Relaxed surfaces of ZnGeO3 (R-3)

Miller indices refer to the conventional cell with roughly a = 5.0 Å, c = 13.9 Å. A slab's termination, or an adsorbate's site, needn't be the most stable one. Unless it was free, the lattice is the bulk crystal's, which may come from another functional.

A (0001) slab (6 Ge, 18 O and 6 Zn atoms), relaxed in r2SCAN+rVV10:
30
Lattice="4.9571 0 0 -2.4785 4.2929 0 0 0 26.7914" pbc="T T F"
Zn 0 0 7.448
O 3.104 0.025 7.724
O 0.948 1.592 7.724
O 3.383 2.676 7.724
Ge 0 2.862 8.683
Ge 2.479 1.431 8.838
O -0.869 1.597 9.835
O 1.53 2.742 9.835
O -0.661 4.247 9.835
Zn 0 0 10.656
Zn 0 2.862 11.554
O 3.45 0.117 12.342
O 0.855 1.247 12.342
O 3.131 2.929 12.342
Ge 2.479 1.431 13.241
Ge 0 0 13.551
O 1.624 0.184 14.45
O 3.986 1.314 14.45
O 1.826 2.795 14.45
Zn 0 2.862 15.238
Zn 2.479 1.431 16.136
O 0.661 1.477 16.956
O -1.53 2.982 16.956
O 0.869 4.127 16.956
Ge 0 0 17.954
Ge 0 2.862 18.108
O -0.626 1.406 19.068
O 1.574 3.048 19.068
O -0.948 4.132 19.068
Zn 2.479 1.431 19.344

A (0001) slab (10 Ge, 30 O and 10 Zn atoms), relaxed in r2SCAN+rVV10 with the first 20 atoms held:
50
Lattice="4.9571 0 0 -2.4785 4.2929 0 0 0 35.9814" pbc="T T F"
Ge 0 0 13.542
O 1.62 0.186 14.451
O 3.986 1.31 14.451
O 1.829 2.797 14.451
Zn 0 2.862 15.226
Zn 2.479 1.431 16.16
O 0.649 1.496 16.935
O -1.507 2.982 16.935
O 0.858 4.107 16.935
Ge 0 0 17.844
Ge 0 2.862 18.137
O -0.649 1.366 19.046
O 1.62 3.048 19.046
O -0.971 4.172 19.046
Zn 2.479 1.431 19.821
Zn 0 0 20.755
O 3.128 0.065 21.53
O 0.971 1.552 21.53
O 3.337 2.676 21.53
Ge 0 2.862 22.439
Zn 0 0 7.448
O 3.104 0.025 7.722
O 0.948 1.592 7.722
O 3.383 2.676 7.722
Ge 0 2.862 8.682
Ge 2.479 1.431 8.836
O -0.869 1.597 9.834
O 1.53 2.742 9.834
O -0.661 4.247 9.834
Zn 0 0 10.65
Zn 0 2.862 11.554
O 3.448 0.117 12.34
O 0.856 1.248 12.34
O 3.132 2.928 12.34
Ge 2.479 1.431 13.248
Ge 2.479 1.431 22.734
O -0.856 1.614 23.641
O 1.509 2.745 23.641
O -0.653 4.227 23.641
Zn 0 0 24.428
Zn 0 2.862 25.331
O 3.427 0.12 26.148
O 0.869 1.265 26.148
O 3.14 2.908 26.148
Ge 2.479 1.431 27.146
Ge 0 0 27.3
O 1.574 0.186 28.259
O 4.009 1.27 28.259
O 1.853 2.837 28.259
Zn 0 2.862 28.533
